Relaxed structures: amorphous SiO2/HfO2 with an oxide layer of 50% Nd and 50% Sm

Each slab has the added oxide between SiO2 below and HfO2 above. Learned potentials melted, quenched and relaxed it. DFT then relaxed only its middle, for up to 12 steps.

A slab (Hf24Nd4O108Si24Sm4), relaxed in r2SCAN:
164
Lattice="10.5 0 0 0 10.5 0 0 0 29" pbc="T T F"
O 2.121 7.28 5.034
O 0.8 4.905 5.05
O 3.674 9.359 5.339
O 4.831 1.484 5.444
O 0.813 2.128 5.395
O 10.127 7.461 5.405
O 3.021 3.514 5.511
Si 0.868 6.426 5.618
O 6.137 9.443 5.674
Si 1.425 3.586 5.798
O 0.05 10.174 5.808
Si 4.831 10.38 5.918
Si 3.241 7.932 6.006
Si 4.372 2.923 6.199
O 5.405 4.219 6.184
O 4.287 6.705 6.19
O 6.742 6.724 6.427
Si 9.913 8.779 6.359
Si 0.687 0.964 6.545
O 8.355 8.876 6.588
Si 6.857 8.357 6.67
Si 5.452 5.758 6.797
O 1.055 6.288 7.236
O 2.126 0.716 7.288
O 1.073 3.748 7.374
O 2.691 8.242 7.523
O 4.603 10.493 7.51
O 4.023 2.496 7.742
O 10.264 1.556 7.769
O 0.096 8.623 7.821
Si 3.498 0.993 8.14
Si 1.317 7.613 8.126
O 6.269 8.581 8.156
O 5.309 5.519 8.404
Si 0.381 2.865 8.528
O 9.824 3.794 9.407
O 7.23 0.317 9.499
O 1.679 6.85 9.536
O 1.538 2.499 9.621
O 7.522 2.962 9.646
Si 6.644 9.298 9.57
O 3.498 0.631 9.734
Si 5.28 5.206 9.947
O 8.986 5.918 10.134
O 4.441 3.848 10.159
Si 8.272 4.353 10.189
O 7.762 8.355 10.22
O 6.79 5.141 10.447
O 2.919 8.738 10.445
Si 7.217 1.616 10.476
O 4.406 6.479 10.499
Si 2.957 7.116 10.595
O 5.378 9.383 10.561
Si 3.928 9.998 10.876
Si 8.514 7.243 11.077
O 5.72 1.713 11.161
Si 1.6 2.053 11.196
Sm 0.406 5.485 11.425
O 10.041 7.714 11.375
O 1 0.627 11.492
Si 4.629 2.923 11.483
O 8.478 1.504 11.557
O 3.062 2.448 11.819
O 8.729 4.072 11.857
O 2.224 6.673 11.936
O 0.462 3.029 11.954
Sm 1.139 9.044 12.064
Si 9.373 2.607 12.365
O 7.817 6.808 12.437
O 3.513 10.189 12.41
O 5.186 3.831 12.638
O 0.013 6.031 13.731
O 9.294 2.465 13.941
Sm 8.265 5.463 14.042
O 1.475 8.348 14.061
Sm 4.219 4.27 14.559
Si 1.12 6.855 14.632
O 2.456 5.896 14.766
Nd 3.04 10.44 14.838
O 6.372 4.816 15.106
O 4.52 2.137 15.192
O 0.64 0.258 15.551
O 7.69 0.406 15.55
O 7.575 6.971 15.744
Hf 9.533 1.461 15.791
O 4.862 6.825 15.752
O 4.936 10.224 16.027
Si 6.242 6.093 16.145
O 0.821 7.1 16.226
Hf 6.088 1.471 16.263
O 0.088 2.968 16.542
O 2.93 8.71 16.456
O 7.885 2.732 16.59
Hf 3.035 6.612 16.65
O 3.994 4.705 16.766
Nd 7.614 9.021 17.016
Nd 0.844 9.218 17.545
O 9.398 0.157 17.741
O 6.411 5.488 17.676
O 5.794 8.189 17.872
Hf 4.303 9.485 17.907
O 6.075 0.332 18.009
O 2.546 0.158 18.101
O 5.737 2.829 18.064
O 9.385 4.933 18.128
O 2.07 5.41 18.096
O 2.417 2.781 18.228
Hf 0.665 3.832 18.167
Hf 7.605 3.855 18.201
Hf 4.044 3.82 18.511
O 3.429 7.576 18.667
O 8.233 7.613 18.898
O 0.568 7.493 19.295
O 0.326 2.266 19.429
O 7.837 2.274 19.478
Hf 9.332 0.833 19.641
Nd 6.043 6.892 19.642
Hf 2.233 1.293 19.669
Hf 9.413 6.29 19.657
Hf 5.961 1.222 19.779
Hf 2.198 6.497 19.81
O 4.123 2.119 19.915
O 4.108 5.184 20.01
O 4.428 10.054 19.984
O 0.65 10.306 20.039
O 0.673 4.999 20.109
O 7.653 5.107 20.059
O 7.621 10.293 20.13
O 2.41 3.176 21.659
O 5.908 3.178 21.661
O 9.409 3.173 21.663
O 2.41 8.425 21.675
O 5.908 8.426 21.675
O 9.409 8.422 21.673
O 9.41 0.445 21.867
O 2.41 0.451 21.862
O 5.913 0.451 21.864
O 2.409 5.703 21.86
O 5.915 5.703 21.864
O 9.412 5.701 21.86
Hf 0.66 4.588 22.145
Hf 4.161 4.591 22.145
Hf 7.662 4.588 22.148
Hf 0.661 9.836 22.158
Hf 4.16 9.838 22.158
Hf 7.659 9.836 22.16
Hf 2.411 1.927 23.244
Hf 5.911 1.926 23.245
Hf 9.411 1.922 23.247
Hf 2.411 7.169 23.254
Hf 5.912 7.171 23.256
Hf 9.412 7.169 23.254
O 0.663 3.217 23.616
O 4.157 3.219 23.616
O 7.656 3.215 23.617
O 0.661 8.464 23.63
O 4.159 8.464 23.63
O 7.656 8.463 23.631
O 0.661 0.778 23.677
O 4.161 0.779 23.675
O 7.661 0.777 23.68
O 0.66 6.022 23.676
O 4.16 6.024 23.674
O 7.666 6.022 23.678

A slab (Hf24Nd4O108Si24Sm4), relaxed in r2SCAN:
164
Lattice="10.5 0 0 0 10.5 0 0 0 29" pbc="T T F"
O 8.537 1.519 5.077
O 7.627 9.33 5.114
O 7.318 6.586 5.179
O 9.685 7.836 5.309
O 0.241 3.421 5.42
O 8.149 4.062 5.352
O 1.026 5.926 5.584
Si 9.214 2.897 5.737
O 5.529 4.662 5.724
Si 8.112 7.9 5.744
Si 7.677 0.293 5.808
Si 7.079 5.138 5.914
O 2.837 4.144 5.971
O 6.146 0.677 6.242
Si 1.261 4.443 6.221
Si 0.442 7.311 6.162
O 1.574 8.473 6.428
Si 4.309 4.074 6.65
O 4.557 2.524 6.962
O 8.451 0.153 7.226
O 9.367 2.627 7.334
O 7.882 7.853 7.365
O 7.405 5.312 7.506
Si 5.653 1.527 7.561
O 10.353 6.924 7.613
O 3.285 7.091 7.726
O 0.984 4.418 7.841
Si 2.449 8.462 7.812
Si 8.473 1.536 8.094
O 4.376 4.827 8.084
O 7.002 2.208 8.164
O 3.362 9.729 8.159
Si 7.291 6.694 8.354
O 5.745 7.101 8.502
Si 4.351 6.326 8.66
O 5.162 0.712 8.855
Si 0.104 7.532 9.12
O 1.479 8.387 9.088
Si 3.796 0.098 9.433
Si 0.807 4.602 9.4
O 9.107 0.943 9.482
O 8.245 6.672 9.64
O 9.65 8.717 9.745
O 2.747 1.273 9.835
O 10.013 3.768 9.9
O 0.545 6.144 9.898
O 2.111 3.871 10.037
O 3.762 6.23 10.215
Si 9.079 10.105 10.414
Si 3.043 2.667 10.616
O 4.59 2.957 10.706
O 4.021 9.639 10.705
O 7.469 9.896 10.83
O 6.4 5.756 11.1
Si 7.847 6.38 11.203
Si 9.377 3.837 11.367
O 8.184 2.819 11.608
O 8.944 5.335 11.749
Si 3.388 6.12 11.802
O 9.822 10.335 11.84
Sm 6.062 3.809 12.062
O 7.999 7.74 12.127
O 2.482 2.578 12.195
Si 3.972 9.14 12.245
Si 7.142 9.147 12.23
O 1.968 5.328 12.268
O 3.228 7.665 12.356
O 0.018 3.425 12.491
O 5.581 8.868 12.6
Si 1.592 3.817 12.797
O 4.415 5.352 12.788
O 3.246 10.154 13.239
Sm 8.871 1.504 13.452
O 7.738 9.966 13.523
Sm 10.221 8.888 13.644
O 6.922 2.724 13.916
O 10.03 6.548 13.88
O 7.271 5.854 14.188
O 0.229 0.488 14.396
O 1.736 3.643 14.392
Nd 2.356 1.231 14.611
Nd 5.137 6.255 14.806
Si 8.658 6.382 14.763
O 8.508 7.971 15.297
Nd 1.067 5.663 15.403
O 4.636 8.394 15.439
O 1.24 8.147 15.461
O 4.933 4.168 15.639
O 5.089 1.253 15.721
Nd 6.509 9.769 15.678
O 8.083 1.205 15.845
Hf 6.386 2.767 15.787
O 9.188 5.359 15.943
O 3.1 6.209 16.441
Hf 2.943 8.458 16.466
O 2.738 10.488 16.584
Sm 9.613 8.22 17.315
O 2.762 2.929 17.381
O 7.818 3.292 17.365
O 5.586 6.09 17.405
Hf 9.12 1.324 17.6
O 10.406 2.989 17.639
Hf 4.129 4.659 17.582
O 0.376 6.214 17.595
O 0.003 10.306 17.569
Hf 4.045 1.203 17.732
O 5.309 2.874 17.737
O 7.825 9.618 17.68
O 5.153 9.987 17.69
Hf 9.196 4.818 18.012
O 8.273 6.694 18.224
O 2.385 8.283 18.458
Hf 1.424 2.969 19.016
O 2.603 4.884 19.007
O 7.815 1.28 19.11
Hf 6.541 6.345 19.12
Hf 6.487 10.02 19.133
O 2.563 1.097 19.155
Hf 6.684 2.996 19.202
Hf 1.468 6.524 19.206
Hf 1.224 10.079 19.153
O 7.834 4.634 19.515
O 5.29 1.212 19.617
O 0.083 1.281 19.643
O 0.108 4.717 19.625
O 5.254 4.684 19.568
O 5.75 8.173 19.633
O 0.119 8.252 19.621
O 1.27 2.96 21.286
O 6.518 2.965 21.265
O 1.269 6.465 21.289
O 6.516 6.469 21.268
O 1.27 9.967 21.287
O 6.515 9.976 21.264
O 3.989 2.967 21.469
O 9.243 2.962 21.473
O 3.986 6.469 21.465
O 9.243 6.466 21.476
O 3.986 9.969 21.467
O 9.242 9.965 21.471
Hf 5.106 1.218 21.748
Hf 5.104 4.719 21.749
Hf 5.103 8.22 21.747
Hf 10.361 1.214 21.768
Hf 10.358 4.714 21.77
Hf 10.359 8.216 21.77
Hf 2.525 2.965 22.868
Hf 7.766 2.963 22.854
Hf 2.525 6.466 22.868
Hf 7.766 6.467 22.855
Hf 2.525 9.966 22.869
Hf 7.766 9.967 22.852
O 1.23 1.218 23.245
O 6.473 1.223 23.224
O 1.228 4.716 23.245
O 6.473 4.72 23.222
O 1.229 8.218 23.245
O 6.473 8.226 23.218
O 3.674 1.215 23.285
O 8.916 1.213 23.287
O 3.672 4.718 23.283
O 8.912 4.713 23.286
O 3.673 8.216 23.284
O 8.913 8.217 23.288

A slab (Hf24Nd4O108Si24Sm4), relaxed in r2SCAN:
164
Lattice="10.5 0 0 0 10.5 0 0 0 29" pbc="T T F"
O 0.289 7.352 5.137
O 8.168 8.371 5.136
O 7.539 0.433 5.296
O 8.546 5.795 5.345
O 2.95 8.216 5.342
O 5.524 9.154 5.267
O 7.878 3.098 5.671
Si 9.219 7.242 5.67
Si 7.068 9.426 5.737
O 3.415 0.221 5.998
O 10.325 4.081 6.042
Si 4.06 9.236 5.997
O 9.895 1.526 6.064
Si 1.636 7.568 6.064
Si 8.265 1.59 6.173
O 1.94 2.366 6.191
Si 8.732 4.411 6.164
Si 0.412 2.685 6.607
O 2.099 6.208 6.837
Si 2.875 1.327 7.042
O 9.375 7.399 7.288
O 1.203 8.597 7.254
O 7.112 9.356 7.37
O 4.313 8.902 7.548
O 4.19 2.051 7.688
O 8.316 4.594 7.708
O 7.849 1.303 7.752
O 9.588 9.929 8.001
Si 10.303 8.498 8.051
O 1.874 0.763 8.232
O 0.317 2.795 8.236
O 5.764 4.244 8.237
O 3.12 4.274 8.262
Si 2.657 5.803 8.311
Si 8.041 10.284 8.337
Si 4.426 3.384 8.59
O 3.954 6.67 8.767
Si 7.223 4.57 8.874
Si 4.402 8.221 8.979
Si 0.931 1.701 9.282
O 1.535 5.987 9.395
O 7.205 6.071 9.38
O 0.03 8.134 9.598
O 5.846 8.227 9.68
O 7.835 10.377 9.937
O 3.475 9.06 10.006
O 10.267 0.909 10.13
O 4.504 2.888 10.12
O 7.49 3.545 10.114
O 1.704 2.55 10.426
Si 0.591 6.822 10.393
Si 6.613 7.036 10.496
O 9.934 5.839 10.831
Si 8.951 0.499 10.963
O 7.905 7.764 11.13
Si 3.495 9.874 11.404
O 4.732 0.526 11.494
Si 4.599 2.176 11.549
O 5.63 6.307 11.529
O 1.516 7.378 11.625
O 2.09 0.03 11.702
Si 7.46 3.157 11.687
O 8.299 1.74 11.787
Si 1.842 3.065 11.975
O 1.939 4.677 12.114
O 9.211 9.807 12.101
O 5.949 2.767 12.242
Nd 3.541 6.378 12.325
O 3.328 2.534 12.465
Si 8.518 8.287 12.5
O 3.902 8.862 12.643
O 7.943 4.331 12.68
Sm 10.11 5.13 12.82
O 0.532 2.727 12.893
Nd 1.012 9.145 13.099
O 9.75 7.516 13.182
O 7.302 8.293 13.546
Sm 5.788 9.9 13.635
O 4.465 6.119 14.412
Sm 6.512 4.736 14.531
O 5.454 1.208 14.845
O 2.032 7.916 14.905
O 7.855 3.055 15.106
O 0.523 10.308 15.138
O 7.817 10.291 15.082
Nd 0.288 2.298 15.178
O 0.044 4.833 15.156
O 2.457 2.151 15.266
O 8.172 6.038 15.396
O 5.411 8.648 15.513
Hf 3.812 7.497 15.726
Hf 7.42 1.43 16.009
Sm 7.605 8.255 15.973
Hf 4.101 1.8 16.134
O 4.893 3.639 16.132
Si 9.652 5.799 16.073
O 10.103 7.377 16.427
Hf 0.991 8.972 16.45
O 2.954 9.361 16.878
O 9.238 1.581 17.038
O 3.322 6.326 17.267
O 5.98 1.213 17.408
O 6.006 5.98 17.448
O 9.541 5.208 17.578
Hf 4.548 4.646 17.817
O 3.014 1.253 17.862
O 10.146 9.692 17.904
O 7.55 8.187 18.301
O 2.609 4.318 18.521
Hf 9.8 0.944 18.842
O 1.627 8.172 18.754
Hf 3.101 9.765 18.853
O 0.415 2.811 19.037
O 7.899 3.021 19.122
O 4.766 3.055 19.084
Hf 6.152 7.088 19.142
Nd 9.715 7.625 19.066
O 4.393 8.201 19.078
Hf 9.437 4.227 19.248
Hf 2.603 6.452 19.183
Hf 6.303 1.713 19.284
Hf 2.525 2.465 19.321
O 8.016 0.435 19.703
O 1.294 0.456 19.698
O 4.529 5.716 19.731
O 4.548 0.431 19.791
O 0.757 5.732 19.755
O 8.066 5.829 19.774
O 2.745 1.769 21.369
O 6.242 1.766 21.368
O 9.745 1.764 21.368
O 2.737 7.017 21.363
O 6.244 7.015 21.365
O 9.747 7.014 21.366
O 2.743 4.491 21.559
O 6.245 4.489 21.559
O 9.744 4.486 21.555
O 2.744 9.743 21.56
O 6.244 9.739 21.557
O 9.744 9.739 21.556
Hf 7.995 0.357 21.85
Hf 0.993 5.609 21.848
Hf 4.494 5.607 21.847
Hf 7.996 5.606 21.848
Hf 0.995 0.359 21.851
Hf 4.495 0.36 21.852
Hf 9.744 3.022 22.95
Hf 2.742 8.271 22.948
Hf 6.243 8.272 22.947
Hf 9.744 8.271 22.948
Hf 2.743 3.023 22.952
Hf 6.244 3.021 22.951
O 0.994 1.731 23.323
O 4.495 1.732 23.324
O 7.993 1.73 23.319
O 0.993 6.98 23.321
O 4.49 6.981 23.315
O 7.996 6.98 23.318
O 0.992 4.173 23.377
O 4.493 4.173 23.377
O 7.995 4.172 23.378
O 0.993 9.422 23.377
O 4.494 9.422 23.377
O 7.993 9.421 23.377

A slab (Hf24Nd4O108Si24Sm4), relaxed in r2SCAN:
164
Lattice="10.5 0 0 0 10.5 0 0 0 30" pbc="T T F"
O 8.62 4.161 5.476
O 0.747 5.16 5.634
O 5.714 4.137 5.668
O 2.702 7.331 5.761
O 5.277 7.773 5.948
O 3.892 2.138 6.096
Si 7.195 4.681 6.146
O 7.341 6.293 6.085
Si 10.064 4.243 6.295
O 3.81 9.864 6.273
O 3.202 4.806 6.384
Si 2.022 5.938 6.351
Si 4.367 3.67 6.519
Si 3.845 8.242 6.516
O 0.061 2.708 6.645
O 7.486 8.92 6.734
Si 6.628 7.547 6.802
O 9.301 0.423 6.914
Si 3.911 0.792 7.054
O 9.757 8.275 7.647
Si 8.727 9.537 7.565
O 7.202 4.192 7.684
O 9.688 4.899 7.747
O 1.394 6.51 7.733
Si 9.943 1.676 7.769
O 5.21 1.019 8.05
O 2.667 0.768 8.065
O 4.679 3.568 8.108
O 3.847 7.892 8.12
O 6.277 7.185 8.368
Si 0.535 7.675 8.454
Si 8.517 4.153 8.604
O 8.979 2.593 8.72
O 1.433 8.998 8.698
O 0.371 0.977 8.9
Si 5.148 2.332 9.036
O 8.257 10.079 9.016
Si 1.675 0.043 9.101
Si 4.896 7.31 9.226
O 6.598 2.549 9.781
O 0.142 7.104 9.917
O 8.285 4.937 9.975
O 4.451 5.936 10.022
O 4.08 2.255 10.228
O 2.376 0.177 10.487
O 4.814 8.291 10.495
Si 7.766 9.99 10.585
O 6.138 10.325 10.781
O 2.114 5.875 11.2
O 8.206 0.949 11.343
Si 7.197 2.253 11.264
Si 0.652 6.542 11.345
O 8.173 8.682 11.345
Si 3.709 5.764 11.494
Si 8.554 4.934 11.576
Si 5.263 9.274 11.674
Si 4.297 2.645 11.771
O 10.114 5.374 11.823
O 8.299 3.307 11.918
Si 2.608 0.374 12.025
O 4.038 4.209 12.045
O 5.847 2.327 12.201
O 0.721 7.749 12.443
O 3.85 9.881 12.355
O 3.089 1.839 12.505
O 7.586 5.792 12.474
O 1.192 10.482 12.665
O 4.149 6.549 12.811
O 5.937 8.829 13.049
Si 0.617 9.079 13.382
Sm 7.893 7.751 13.502
Nd 9.503 1.526 13.621
O 9.592 9.504 13.607
Nd 4.744 5.053 14.487
O 5.001 1.237 14.598
O 1.645 9.014 14.66
Nd 4.326 9.612 14.771
O 7.676 1.076 14.866
O 9.438 3.458 15.014
O 0.787 1.535 15.069
O 6.533 6.237 15.127
O 6.456 3.46 15.26
O 9.137 6.562 15.286
Si 6.282 1.83 15.368
Hf 8.16 4.9 15.793
O 6.12 8.758 15.93
O 2.179 4.217 15.951
O 9.85 9.354 16.176
Hf 1.099 10.377 16.231
Hf 0.456 3.194 16.42
O 4.233 6.067 16.517
O 3.11 10.498 16.593
Sm 7.835 10.055 16.704
O 6.157 1.248 16.922
Hf 5.98 7.04 17.038
Sm 10.207 7.341 17.159
O 9.59 4.669 17.309
O 0.19 1.35 17.476
O 7.107 5.415 17.537
Hf 2.995 4.833 17.693
O 8.011 8.005 17.918
O 0.997 9.272 18.096
Nd 4.355 0.774 18.268
O 4.086 3.098 18.291
O 1.401 3.585 18.287
O 1.635 6.217 18.385
O 5.045 8.308 18.531
O 8.481 0.068 18.84
Hf 0.289 0.231 19.195
O 4.638 5.537 19.165
Sm 8.33 5.274 19.444
O 9.84 7.17 19.68
O 2.005 1.15 19.765
O 6.127 1.941 19.834
Hf 8.234 8.554 19.907
Hf 4.9 3.666 20.05
O 9.817 1.995 20.119
Hf 1.151 2.99 20.124
Hf 4.871 7.262 20.151
Hf 1.173 6.496 20.278
O 6.944 7.051 20.25
Hf 7.872 1.192 20.39
O 2.89 4.186 20.631
O 10.431 4.707 20.579
O 2.931 7.322 20.578
O 6.627 4.408 20.664
O 9.876 9.689 20.697
O 6.82 9.907 20.68
O 1.288 3.066 22.255
O 4.786 3.071 22.252
O 8.294 3.066 22.255
O 1.291 8.315 22.262
O 4.79 8.32 22.26
O 8.299 8.315 22.263
O 4.791 5.598 22.448
O 1.286 0.343 22.458
O 4.788 0.345 22.452
O 8.291 0.342 22.456
O 1.289 5.594 22.456
O 8.291 5.594 22.452
Hf 3.04 4.483 22.736
Hf 6.54 4.484 22.735
Hf 10.04 4.481 22.74
Hf 3.037 9.732 22.745
Hf 6.538 9.732 22.744
Hf 10.04 9.729 22.749
Hf 1.287 1.821 23.843
Hf 4.787 1.821 23.837
Hf 8.289 1.818 23.841
Hf 1.29 7.066 23.847
Hf 4.792 7.068 23.842
Hf 8.293 7.065 23.846
O 3.037 3.116 24.211
O 6.536 3.115 24.207
O 10.038 3.114 24.216
O 3.039 8.364 24.219
O 6.542 8.363 24.216
O 10.043 8.362 24.225
O 3.038 0.675 24.267
O 6.536 0.675 24.265
O 10.037 0.673 24.271
O 3.044 5.921 24.264
O 6.54 5.921 24.263
O 10.039 5.92 24.268

A slab (Hf24Nd4O108Si24Sm4), relaxed in r2SCAN:
164
Lattice="10.5 0 0 0 10.5 0 0 0 29" pbc="T T F"
O 6.755 5.609 5.18
O 3.919 6.022 5.171
O 9.316 6.219 5.188
O 10.026 8.776 5.187
O 8.464 3.611 5.355
O 1.366 6.71 5.353
O 8.96 0.891 5.569
Si 8.218 5.173 5.754
Si 10.4 7.28 5.755
O 2.693 2.35 5.867
O 5.055 3.831 5.921
Si 5.292 5.45 5.854
O 0.951 0.298 6.035
Si 9.948 10.167 6.037
Si 2.692 6.386 6.205
Si 8.991 2.382 6.274
Si 4.161 2.634 6.539
O 0.071 2.704 6.546
O 4.995 1.237 6.562
Si 1.38 1.749 6.633
O 3.12 7.67 7.099
O 5.401 6.365 7.221
O 5.299 9.043 7.173
O 2.547 5.173 7.298
O 8.339 5.241 7.373
O 10.437 7.407 7.386
O 9.418 9.768 7.535
O 8.08 2.36 7.628
Si 5.199 0.071 7.688
Si 4.609 7.704 7.756
O 3.86 3.095 8.061
O 1.715 1.569 8.196
O 6.625 0.3 8.396
Si 9.597 8.398 8.385
Si 3.162 4.442 8.626
O 3.906 0.121 8.666
O 8.208 7.57 8.654
Si 8.342 5.941 8.814
Si 7.618 1.456 8.921
O 4.886 7.639 9.349
Si 2.565 0.783 9.364
O 1.79 4.372 9.461
O 4.332 5.128 9.459
O 9.602 5.255 9.639
O 6.924 5.742 9.672
O 8.691 0.685 9.9
O 6.91 2.548 9.883
O 9.972 8.828 9.898
Si 5.401 6.219 9.973
O 1.869 10.065 10.067
Si 0.598 5.066 10.366
O 2.807 2.027 10.454
Si 9.024 9.859 10.825
O 1.026 6.463 10.938
Si 6.805 2.78 11.472
O 0.689 3.718 11.456
Si 2.22 3.016 11.581
O 4.95 6.39 11.561
Sm 1.333 8.608 11.646
O 7.854 9.133 11.617
O 5.984 4.157 11.755
O 3.302 4.153 11.984
O 10.109 10.265 11.976
O 5.951 1.591 12.147
O 8.212 3.049 12.238
Si 4.668 4.94 12.328
O 3.051 10.143 12.836
Sm 9.977 1.819 12.905
O 1.916 2.058 12.902
Sm 4.735 8.6 13.248
O 2.643 7.501 13.259
O 0.082 7.859 13.688
Si 2.771 0.895 13.791
Si 5.826 1.372 13.783
O 4.948 5.107 13.875
Sm 8.389 8.931 13.853
Nd 7.421 4.787 13.977
O 6.677 7.271 14.01
O 6.277 10.343 13.969
O 4.201 1.628 14.198
Si 1.452 7.242 14.343
O 6.441 2.682 14.527
O 9.231 0.386 14.597
O 10.331 2.762 14.874
O 1.462 5.676 14.868
O 1.933 0.642 15.132
O 9.208 5.239 15.416
O 4.531 8.632 15.405
Nd 4.505 3.782 15.771
O 1.78 7.905 15.806
Hf 5.751 7.169 15.88
Hf 0.45 4.277 15.977
O 6.727 5.262 16.135
Hf 9.714 1.348 16.267
O 4.12 6.043 16.252
O 7.737 7.922 16.439
O 2.353 4.114 16.794
O 7.943 1.762 16.924
Hf 2.354 6.244 17.045
Nd 2.326 9.831 16.997
Hf 8.437 5.955 17.133
O 10.435 2.989 17.504
O 0.167 5.867 17.476
O 0.157 0.109 17.583
O 5.292 3.215 17.804
O 6.029 10.283 17.875
O 5.828 7.227 17.98
Hf 7.23 8.753 18.313
Hf 7.155 2.672 18.439
O 1.97 7.76 18.372
O 8.279 4.375 18.481
O 3.341 0.653 18.721
O 8.815 7.261 18.728
O 3.318 5.612 18.917
Hf 0.213 7.136 19.335
O 8.359 9.897 19.362
Hf 5.008 0.147 19.5
Nd 3.78 3.435 19.466
Hf 10.06 3.528 19.451
Hf 10.046 0.262 19.581
O 8.721 2.023 19.631
Hf 4.765 6.772 19.6
O 5.851 1.897 19.99
O 0.784 1.992 20.03
O 5.746 8.745 20.018
O 0.568 5.276 20.06
O 5.775 5.261 20.086
O 0.506 9.005 20.079
O 4.661 0.118 21.697
O 9.911 0.123 21.694
O 4.665 3.619 21.697
O 9.915 3.624 21.696
O 4.667 7.124 21.7
O 9.918 7.116 21.697
O 1.936 0.118 21.89
O 7.186 0.119 21.893
O 1.94 3.619 21.892
O 7.19 3.62 21.891
O 1.945 7.118 21.891
O 7.192 7.117 21.892
Hf 0.822 1.869 22.177
Hf 6.072 1.87 22.18
Hf 0.824 5.369 22.181
Hf 6.076 5.368 22.181
Hf 0.825 8.867 22.177
Hf 6.073 8.867 22.181
Hf 3.407 0.117 23.279
Hf 8.657 0.119 23.278
Hf 3.407 3.616 23.281
Hf 8.659 3.619 23.28
Hf 3.411 7.117 23.282
Hf 8.661 7.118 23.281
O 4.699 1.868 23.649
O 9.949 1.871 23.646
O 4.702 5.366 23.65
O 9.951 8.871 23.645
O 2.258 1.866 23.707
O 7.509 1.87 23.708
O 2.261 5.369 23.71
O 7.512 5.368 23.71
O 9.953 5.368 23.652
O 2.26 8.867 23.706
O 4.702 8.869 23.654
O 7.511 8.867 23.707

A slab (Hf24Nd4O108Si24Sm4), relaxed in r2SCAN:
164
Lattice="10.5 0 0 0 10.5 0 0 0 29" pbc="T T F"
O 10.09 9.16 5.007
O 9.346 1.275 5.091
O 10.116 6.56 5.077
O 9.196 4.045 5.223
O 2.081 8.043 5.317
Si 0.441 7.893 5.589
O 7.469 5.895 5.757
Si 9.2 10.285 5.783
Si 9.087 5.543 5.868
O 4.703 9.292 5.907
O 7.614 9.796 5.88
Si 9.341 2.633 6.012
O 5.853 1.203 6.074
O 4.55 5.86 6.064
Si 3.198 8.731 6.389
Si 6.062 10.117 6.419
O 5.995 3.833 6.535
Si 6.083 5.442 6.531
O 0.166 2.857 6.914
Si 6.465 2.39 7.017
O 8.076 2.392 6.992
O 2.293 9.936 6.983
O 0.282 7.858 7.23
O 10.027 10.475 7.188
O 1.754 5.787 7.332
Si 3.392 6.002 7.265
O 9.614 5.577 7.445
O 3.493 7.612 7.542
Si 1.002 10.329 7.883
O 6.267 6.156 7.974
Si 0.398 6.431 8.041
O 6.15 9.936 8.035
O 3.85 4.76 8.235
O 1.461 1.271 8.464
O 6.029 2.026 8.534
Si 0.568 2.601 8.456
O 1.523 3.743 9.112
Si 6.308 0.579 9.217
O 1.105 9.403 9.226
O 9.735 2.429 9.363
Si 6.559 5.888 9.488
Si 2.959 4.322 9.569
O 0.253 6.604 9.635
O 7.042 4.38 9.839
O 7.755 0.678 9.926
O 7.649 6.93 10.042
O 3.399 8.218 10.066
O 5.131 0.308 10.286
O 5.208 6.201 10.28
O 2.71 5.71 10.404
Si 9.016 1.551 10.547
Si 2.072 9.072 10.452
O 3.744 3.34 10.578
Si 3.824 6.817 10.762
O 10.021 0.636 11.331
Si 0.255 6.892 11.276
O 2.672 10.365 11.27
Si 7.281 3.957 11.393
O 1.24 8.195 11.533
Si 4.25 0.223 11.617
O 8.329 2.724 11.568
Si 7.885 6.892 11.645
O 9.341 7.513 11.847
Si 4.317 3.191 12.122
O 5.907 3.514 12.088
O 7.836 5.315 12.138
O 0.576 5.651 12.195
O 4.077 7.125 12.319
O 6.744 7.728 12.408
O 4.178 1.59 12.455
O 4.931 9.643 12.607
Si 5.248 8.076 12.94
Sm 0.802 0.427 13.18
O 3.563 4.013 13.242
O 0.461 2.492 13.549
Sm 1.428 4.484 13.846
O 9.418 0.25 14.416
Sm 8.862 2.644 14.441
O 5.129 7.919 14.491
O 2.441 9.967 14.595
O 2.325 6.084 15.066
O 7.274 4.17 15.223
O 6.746 1.184 15.473
Nd 1.545 8.107 15.606
Nd 4.645 10.072 15.578
O 10.189 4.078 15.708
Sm 4.499 6.069 15.667
Hf 8.268 10.466 15.976
Nd 8.462 5.925 16.078
O 6.796 9.135 16.084
O 9.818 8.036 16.323
O 3.632 7.997 16.581
O 8.916 1.851 16.712
O 6.423 6.622 16.737
Nd 6.582 2.939 17.08
O 4.552 1.785 17.536
O 4.517 4.548 17.649
O 1.47 1.85 17.702
Hf 10.278 3.14 17.651
O 1.467 4.361 17.898
O 8.559 4.391 17.863
Hf 6.634 8.317 17.904
O 4.878 9.701 17.94
O 8.512 9.775 17.947
O 1.408 7.144 17.974
O 1.419 9.578 17.995
Hf 3.075 3.008 18.229
O 8.265 7.172 18.43
Hf 10.161 8.274 18.363
Hf 3.209 8.249 18.543
O 5.168 7.346 18.908
O 6.744 1.611 19.149
O 9.997 1.638 19.255
Hf 1.325 0.536 19.373
Hf 4.942 0.551 19.394
Hf 4.805 5.51 19.489
Hf 1.373 5.658 19.46
Hf 8.356 0.484 19.562
Hf 8.558 5.501 19.554
O 3.129 1.611 19.69
O 3.064 6.71 19.832
O 10.216 6.804 19.79
O 3.173 4.227 19.935
O 10.188 4.279 19.908
O 6.646 4.698 19.895
O 6.676 9.603 19.921
O 10.155 9.642 19.967
O 3.185 9.654 19.982
O 1.402 0.27 21.611
O 4.913 0.265 21.616
O 8.413 0.27 21.613
O 1.397 5.518 21.608
O 4.913 5.515 21.61
O 8.401 5.521 21.611
O 1.402 2.994 21.802
O 4.905 2.989 21.8
O 8.403 2.993 21.804
O 1.408 8.245 21.798
O 4.91 8.242 21.803
O 8.409 8.243 21.808
Hf 3.154 4.108 22.089
Hf 6.654 4.112 22.094
Hf 10.152 4.113 22.092
Hf 3.159 9.361 22.095
Hf 6.661 9.36 22.097
Hf 10.158 9.365 22.095
Hf 1.403 1.528 23.193
Hf 4.906 1.527 23.195
Hf 8.405 1.527 23.194
Hf 1.405 6.778 23.188
Hf 4.907 6.774 23.192
Hf 8.407 6.775 23.196
O 3.155 0.236 23.562
O 6.662 0.237 23.566
O 10.158 0.236 23.569
O 3.154 2.677 23.619
O 6.651 2.678 23.623
O 10.153 2.679 23.621
O 3.155 5.485 23.554
O 6.656 5.485 23.567
O 10.152 5.486 23.564
O 3.155 7.925 23.62
O 6.655 7.927 23.625
O 10.161 7.928 23.621
